Relaxed surfaces of Sr3Ge2B6O16 (P-1)

Miller indices refer to the conventional cell with roughly a = 5.0 Å, b = 7.3 Å, c = 8.5 Å, alpha = 76.5°, beta = 77.3°, gamma = 89.6°. A slab's termination, or an adsorbate's site, needn't be the most stable one. Unless it was free, the lattice is the bulk crystal's, which may come from another functional.

A (011) slab (12 B, 4 Ge, 32 O and 6 Sr atoms), relaxed in r2SCAN:
54
Lattice="5.0049 0 0 -1.8452 9.6632 0 0 0 27.1671" pbc="T T F"
O 0.297 8.608 7.745
Sr 0.128 0.269 8.449
O 1.048 5.732 8.41
O 2.033 3.659 8.604
O 4.172 2.561 8.769
B 2.152 5.011 8.786
B 2.861 2.558 8.901
Ge 0.788 7.452 8.865
O 2.172 1.431 9.362
O 3.166 5.52 9.546
O 2.414 7.844 9.497
B 3.249 6.87 10.195
O -0.346 7.276 10.23
Sr 0.012 4.039 10.521
B 1.943 1.317 10.814
O 0.574 0.747 10.888
O 2.058 2.656 11.395
O 2.836 0.324 11.457
O 2.828 6.747 11.617
Ge 4.372 0.805 12.13
B 2.301 5.573 12.16
O 3.189 4.524 12.378
O 0.998 5.464 12.446
B 2.806 3.101 12.543
O 4.161 2.47 12.649
Sr 0.083 7.847 12.658
O 3.04 9.343 13.359
O 2.065 2.9 13.808
O 2.789 0.11 14.518
Sr 0.018 4.396 14.509
B 2.3 9.142 14.624
O -0.898 6.779 14.721
O 1.916 7.719 14.789
Ge 2.578 1.775 15.037
B 2.805 6.67 15.007
O 2.277 5.496 15.551
O 4.115 2.256 15.71
O 3.048 9.587 15.773
O 1.372 1.832 16.279
B 0.003 1.263 16.354
Sr 0.088 8.204 16.646
O 0.447 4.967 16.937
B 1.856 5.373 16.972
O 1.939 6.723 17.621
O 2.691 4.399 17.67
O 4.779 1.149 17.805
B 4.09 0.021 18.267
Ge -0.687 4.791 18.302
O 2.779 0.019 18.398
B 2.954 7.232 18.381
O 3.073 8.584 18.563
Sr 1.818 2.311 18.718
O -0.948 6.511 18.757
O -0.196 3.635 19.422

A (010) slab (12 B, 4 Ge, 32 O and 6 Sr atoms), relaxed in r2SCAN:
54
Lattice="5.0049 0 0 -1.8787 8.2722 0 0 0 28.3366" pbc="T T F"
O 0.442 5.563 7.88
Sr 0.082 0.935 8.081
O 3.698 4.025 8.314
O 2.183 7.138 8.339
O 0.931 3.25 8.431
B 0.91 6.74 8.384
B 0.048 4.453 8.695
O -0.023 7.595 9.036
O 2.936 1.475 9.181
Ge 2.495 3.19 9.207
B 2.269 0.381 9.979
O 0.12 4.851 10.13
O 0.922 0.875 10.418
Sr 3.134 6.42 10.535
O 2.252 3.853 10.816
O 1.198 8.165 11.055
B 0.887 4.336 11.219
Ge 0.715 1.61 12
O 0.169 3.258 11.957
O 1.266 5.412 12.175
B 3.153 0.315 12.455
O 2.289 1.486 12.749
B 0.385 6.291 12.788
O 4.537 0.672 12.856
O -0.93 6.05 12.869
O 0.924 7.456 13.345
Sr 3.127 3.827 13.496
Sr 3.226 7.464 14.84
O 0.424 3.835 14.992
O 3.695 2.346 15.48
B 0.963 4.999 15.549
O 2.278 5.241 15.468
O 0.938 1.532 15.588
B 0.074 2.703 15.882
O 0.082 5.878 16.162
Ge 2.512 1.408 16.336
O 1.179 8.032 16.379
B 0.461 6.954 17.118
O 0.15 3.125 17.282
O -0.904 7.437 17.52
Sr 3.219 4.87 17.801
O 2.304 2.143 17.919
O 1.228 6.439 18.206
B 0.957 2.637 18.358
Ge -1.147 8.1 19.13
O 0.291 1.543 19.156
O 1.371 3.695 19.301
B 1.3 6.837 19.642
O 0.417 8.04 19.906
O -0.835 4.152 19.997
B 0.438 4.551 19.952
O 2.655 7.266 20.023
Sr 3.145 2.083 20.256
O 0.906 5.727 20.456

A (110) slab (18 B, 6 Ge, 48 O and 9 Sr atoms), relaxed in r2SCAN with the first 32 atoms held:
81
Lattice="8.4828 0 0 -0.6069 8.847 0 0 0 27.312" pbc="T T F"
O 4.247 0.329 11.634
B -0.221 3.459 11.638
O 0.793 2.378 11.744
Sr 2.217 5.777 11.689
B 4.655 8.095 11.739
O 5.99 8.659 12.047
O 1.555 8.317 12.4
B 3.222 0.347 12.587
O -0.162 6.84 12.702
O 4.205 7.123 12.735
Sr 4.865 3.072 12.91
O -0.272 4.03 13.013
O 5.824 5.456 13.454
B 0.616 7.871 13.454
O 3.273 1.194 13.623
Ge 7.558 5.535 13.596
Ge 7.074 0.06 13.716
O 2.876 4.401 13.689
O 0.325 0.139 13.858
B 4.926 6.571 13.858
O 6.421 1.565 14.299
Sr 1.284 2.523 14.402
O 1.337 7.319 14.577
O 5.704 7.603 14.61
B 2.927 5.248 14.725
O 3.987 6.125 14.912
O 8.035 5.783 15.265
O 5.356 3.217 15.568
B 0.887 6.347 15.573
Sr 3.325 8.665 15.623
B 6.37 2.137 15.674
O 1.902 5.266 15.678
O 2.415 6.168 7.555
B 3.439 5.42 8.1
O 4.692 5.979 8.146
Sr 0.703 2.962 8.176
O 0.344 5.4 8.384
B 1.351 6.315 8.503
O 3.121 4.205 8.683
O 6.981 4.079 8.813
O 7.373 1.349 8.916
Sr 3.791 0.151 9.24
O 4.706 2.506 9.468
B 7.886 5.037 9.486
O 1.45 7.242 9.458
Ge 6.471 2.601 9.674
O 1.807 1.496 9.75
Ge 5.408 6.016 9.778
B 3.852 3.637 9.88
O 7.12 6.208 9.924
O 4.699 7.504 10.353
O 0.209 4.38 10.524
O 4.605 4.687 10.577
Sr -0.45 8.577 10.711
B 1.828 2.358 10.812
O 2.865 3.266 10.902
O 6.917 2.901 11.336
O 7.704 2.721 15.903
O 3.276 2.297 16.222
O 1.506 0.836 16.476
B 4.271 3.242 16.497
O 5.957 1.132 16.611
O 0.839 6.966 16.874
Sr 6.048 5.755 17.052
O 6.857 8.156 17.245
B 2.306 1.845 17.264
O 4.184 4.187 17.414
Ge 0.056 8.476 17.477
Ge 8.193 2.958 17.635
O 4.039 7.204 17.635
B 6.68 0.537 17.749
O 1.49 2.957 17.691
O 7.791 4.501 18.214
Sr 2.208 5.38 18.231
O 3.04 1.155 18.305
O 7.756 1.389 18.291
B 4.17 8.102 18.648
O 5.786 0.135 18.79
B 2.697 0.054 19.041
O 0.792 8.421 19.075
O 3.086 8.127 19.579
